Relaxed surfaces of HgPAs (P41212)

Miller indices refer to the conventional cell with roughly a = 5.5 Å, c = 20.4 Å. A slab's termination, or an adsorbate's site, needn't be the most stable one. Unless it was free, the lattice is the bulk crystal's, which may come from another functional.

A (001) slab (8 As, 8 Hg and 8 P atoms), relaxed in r2SCAN:
24
Lattice="5.4703 0 0 0 5.4703 0 0 0 32.3469" pbc="T T F"
As 4.325 1.474 7.071
Hg 0.741 3.247 7.505
P 2.931 2.588 8.523
P 5.373 5.425 8.556
As 3.774 4.374 9.819
Hg 1.879 0.775 10.029
Hg 4.742 3.667 12.153
As 1.15 1.77 12.351
P 0.149 0.13 13.611
P 2.887 2.667 13.647
As 3.89 1.031 14.912
Hg 2.009 4.608 15.099
Hg 4.608 2.009 17.248
As 1.031 3.89 17.435
P 0.13 0.149 18.736
P 2.667 2.887 18.699
As 1.77 1.15 19.996
Hg 3.667 4.742 20.194
Hg 0.775 1.879 22.317
As 4.374 3.774 22.528
P 2.588 2.931 23.824
P 5.425 5.373 23.791
Hg 3.247 0.741 24.841
As 1.474 4.325 25.276

A (112) slab (24 As, 24 Hg and 24 P atoms), relaxed in r2SCAN:
72
Lattice="7.7362 0 0 0 21.7663 0 0 0 23.5765" pbc="T T F"
P 7.338 13.735 7.089
As 7.56 9.58 7.347
As 0.28 20.163 7.299
P 3.853 2.921 7.381
P 3.9 13.744 7.352
As 5.725 4.22 7.487
P 7.536 3.07 7.657
Hg 1.695 14.864 7.752
As 2.139 6.939 7.865
Hg 2.509 21.165 8.035
Hg 7.192 0.646 8.309
Hg 5.274 10.269 8.261
As 5.76 14.715 8.328
Hg 1.972 4.394 8.427
As 4.36 1.061 8.65
Hg 5.772 17.337 8.575
As 3.372 11.95 8.731
Hg 0.537 11.649 8.763
P 0.319 7.931 8.902
P 0.102 18.669 9.05
P 3.687 18.664 9.022
Hg 5.955 6.482 9.11
P 3.888 7.922 9.055
As 1.913 17.207 9.097
P 3.717 1.627 10.84
As 1.825 2.918 10.78
P 0 1.45 10.868
P 3.877 12.491 10.924
Hg 5.816 14.145 10.991
P 0.188 12.621 11.071
As 4.324 19.167 11.244
As 3.503 8.228 11.298
Hg 0.851 8.502 11.382
Hg 6.982 19.39 11.419
As 5.949 5.33 11.612
Hg 1.911 16.223 11.605
Hg 5.779 2.679 11.972
As 2.081 13.571 11.964
Hg 4.719 10.4 12.194
Hg 3.114 21.278 12.158
As 7.371 10.673 12.278
As 0.456 21.501 12.333
P 4.056 6.28 12.505
Hg 1.948 4.756 12.585
P 0.009 6.41 12.652
P 7.585 17.274 12.737
P 3.868 17.451 12.708
As 5.694 15.984 12.796
P 3.97 0.233 14.527
As 5.781 1.694 14.48
P 0.02 10.979 14.522
Hg 2.087 12.419 14.466
P 7.555 0.238 14.555
P 4.187 10.971 14.674
As 7.24 6.952 14.845
Hg 4.405 7.252 14.813
As 0.492 17.841 14.927
Hg 1.904 1.564 15.002
Hg 5.84 14.508 15.15
As 1.892 4.186 15.248
Hg 1.406 8.633 15.315
Hg 3.324 18.256 15.267
Hg 6.377 19.503 15.541
As 6.007 11.962 15.712
Hg 5.563 4.037 15.824
P 3.668 15.832 15.919
As 1.857 14.682 16.09
P 0.032 5.157 16.225
As 3.692 9.322 16.23
P 7.721 15.981 16.195
As 4.148 20.505 16.278
P 3.47 5.166 16.488

A (103) slab (24 As, 24 Hg and 24 P atoms), relaxed in r2SCAN:
72
Lattice="5.4703 0 0 0 26.1388 0 0 0 26.6851" pbc="T T F"
P 2.402 4.321 6.694
Hg 4.156 5.91 7.61
Hg 3.697 2.533 7.748
P 2.701 22.813 7.788
As 3.833 8.505 7.878
P 0.333 9.78 8.004
As 1.481 20.895 8.207
As 1.009 4.632 8.54
Hg 4.676 11.863 8.543
Hg 1.031 24.519 8.608
P 2.844 15.724 8.904
As 1.843 0.868 9.043
As 4.321 17.271 9.138
P 0.237 2.499 9.193
As 4.317 23.278 9.464
Hg 3.29 19.732 9.681
As 3.557 13.726 9.869
P 5.359 21.282 9.928
P 2.973 8.246 10.01
As 1.185 9.732 10.186
Hg 2.018 5.872 10.599
Hg 0.549 16.454 10.896
Hg 1.752 12.086 11.147
P 2.694 0.772 11.229
P 5.381 13.952 11.262
Hg 4.64 2.448 11.563
Hg 3.656 24.564 11.639
Hg 4.747 8.744 11.792
As 3.922 4.879 12.228
P 2.711 19.412 12.265
Hg 0.866 21.255 12.262
P 0.204 6.423 12.381
As 1.072 1.084 12.838
As 1.752 17.444 12.959
As 1.777 23.507 13.262
P 0.129 25.119 13.253
P 2.864 12.228 13.433
As 4.513 13.84 13.423
As 4.487 19.903 13.726
As 3.807 10.125 13.847
P 2.939 4.786 14.304
Hg 3.601 16.092 14.423
P 5.446 17.935 14.42
As 1.187 6.33 14.457
Hg 2.012 2.465 14.893
Hg 0.92 12.783 15.047
Hg 1.904 8.76 15.122
P 2.646 23.395 15.423
P 5.429 10.436 15.456
Hg 4.487 25.261 15.538
Hg 3.284 20.893 15.789
Hg 4.753 5.336 16.086
As 3.92 1.476 16.499
P 0.238 2.962 16.675
P 2.624 16.065 16.758
As 0.822 23.621 16.817
Hg 0.555 17.615 17.005
As 1.582 14.069 17.221
P 2.972 8.709 17.492
As 1.586 20.076 17.547
As 4.578 10.34 17.642
P 0.109 21.623 17.781
As 3.744 6.576 18.145
Hg 3.767 12.828 18.078
Hg 1.941 25.484 18.142
As 4.217 16.452 18.479
P 3.068 1.428 18.681
As 1.097 2.704 18.807
Hg 0.962 8.676 18.937
P 5.436 14.535 18.897
Hg 1.42 5.298 19.075
P 5.137 6.887 19.991

A (111) slab (24 As, 24 Hg and 24 P atoms), relaxed in r2SCAN with the first 27 atoms held:
72
Lattice="7.7362 0 0 3.8681 20.7095 0 0 0 25.3966" pbc="T T F"
As 5.899 17.221 10.727
P 3.848 0.387 10.87
P 7.58 0.308 10.994
As 9.574 19.704 11.199
As 7.31 11.924 11.353
Hg 4.641 12.117 11.384
Hg 8.509 14.252 11.603
As 3.442 14.444 11.635
As 5.706 6.664 11.789
P 7.58 5.35 11.993
P 3.848 5.272 12.118
As 2.031 9.148 12.261
P 7.893 10.294 12.933
Hg 1.842 6.631 13.004
As 0.426 1.244 13.063
Hg 3.095 1.435 13.104
P 3.888 10.322 13.078
Hg 5.894 8.732 13.403
Hg 5.894 16.914 13.385
Hg 6.963 3.501 13.684
As 4.294 3.692 13.725
P 3.888 15.324 13.71
Hg 9.578 19.014 13.784
P 7.893 15.351 13.854
As 9.767 16.498 14.527
P 3.848 20.374 14.67
P 7.58 20.295 14.794
P 1.809 0.26 7.244
P 3.875 0.906 7.189
As 3.627 12.339 7.221
Hg 5.385 14.109 7.748
As 7.5 15.54 7.685
As 7.156 19.4 7.717
Hg 9.27 13.66 7.852
As 1.752 7.415 8.046
As 5.998 10.031 8.197
P 7.661 6.075 8.323
P 3.643 6.404 8.371
P 4.135 11.072 9.089
P 7.724 11.234 9.189
As 4.25 1.966 9.288
Hg 5.837 7.674 9.298
Hg 2.026 9.781 9.605
Hg 6.79 2.437 9.74
Hg 3.245 4.382 9.75
As 8.259 4.523 9.898
P 4.152 15.917 9.909
P 7.733 16.063 9.904
Hg 5.67 19.765 10
Hg 9.894 17.384 10.058
As 5.692 19.032 14.795
As 3.326 11.148 15.173
Hg 8.275 11.218 15.335
As 7.284 13.681 15.375
Hg 4.554 13.637 15.53
As 1.914 5.904 15.59
P 3.664 4.423 15.88
P 7.734 4.614 15.857
As 5.82 8.577 16.033
Hg 5.577 6.026 16.192
Hg 1.694 8.299 16.736
P 3.952 9.693 16.823
Hg 5.72 17.482 16.855
As 4.041 0.086 17.022
Hg 6.096 1.625 16.968
Hg 2.206 1.871 17.15
P 7.456 9.704 17.228
P 7.573 14.211 17.574
Hg 9.879 14.937 17.582
As 7.901 3.293 17.734
P 4.329 14.04 18.037
As 5.946 15.597 18.516

A (111) slab (24 As, 24 Hg and 24 P atoms), relaxed in r2SCAN with the first 27 atoms held:
72
Lattice="7.7362 0 0 3.8681 20.7095 0 0 0 25.3966" pbc="T T F"
As 5.899 17.221 10.727
P 3.848 0.387 10.87
P 7.58 0.308 10.994
As 9.574 19.704 11.199
As 7.31 11.924 11.353
Hg 4.641 12.117 11.384
Hg 8.509 14.252 11.603
As 3.442 14.444 11.635
As 5.706 6.664 11.789
P 7.58 5.35 11.993
P 3.848 5.272 12.118
As 2.031 9.148 12.261
P 7.893 10.294 12.933
Hg 1.842 6.631 13.004
As 0.426 1.244 13.063
Hg 3.095 1.435 13.104
P 3.888 10.322 13.078
Hg 5.894 8.732 13.403
Hg 5.894 16.914 13.385
Hg 6.963 3.501 13.684
As 4.294 3.692 13.725
P 3.888 15.324 13.71
Hg 9.578 19.014 13.784
P 7.893 15.351 13.854
As 9.767 16.498 14.527
P 3.848 20.374 14.67
P 7.58 20.295 14.794
P 1.829 0.184 7.245
P 3.882 0.88 7.185
As 3.639 12.36 7.217
Hg 5.425 14.109 7.723
As 7.51 15.582 7.668
As 7.216 19.37 7.749
Hg 9.291 13.707 7.826
As 1.764 7.419 8.072
As 6.007 10.044 8.197
P 7.668 6.091 8.339
P 3.652 6.392 8.374
P 4.139 11.087 9.081
P 7.726 11.277 9.178
As 4.245 1.959 9.278
Hg 5.825 7.693 9.293
Hg 2.012 9.812 9.602
Hg 6.779 2.439 9.738
Hg 3.245 4.374 9.755
As 8.256 4.519 9.899
P 4.152 15.919 9.909
P 7.73 16.058 9.903
Hg 5.674 19.764 10.002
Hg 9.892 17.381 10.059
As 5.692 19.032 14.804
As 3.403 11.199 15.165
Hg 8.395 11.267 15.298
As 7.302 13.694 15.396
Hg 4.59 13.625 15.532
As 1.913 5.934 15.6
P 7.743 4.625 15.849
P 3.661 4.448 15.871
As 5.863 8.602 16.044
Hg 5.588 6.038 16.17
Hg 1.824 8.4 16.703
P 4.005 9.72 16.846
Hg 6.121 1.617 16.946
Hg 5.773 17.504 16.876
As 4.054 0.095 17.019
Hg 2.24 1.902 17.135
P 7.512 9.72 17.171
P 7.633 14.235 17.593
Hg 9.936 14.972 17.597
As 7.915 3.295 17.716
P 4.395 14.088 18.031
As 6.023 15.626 18.539
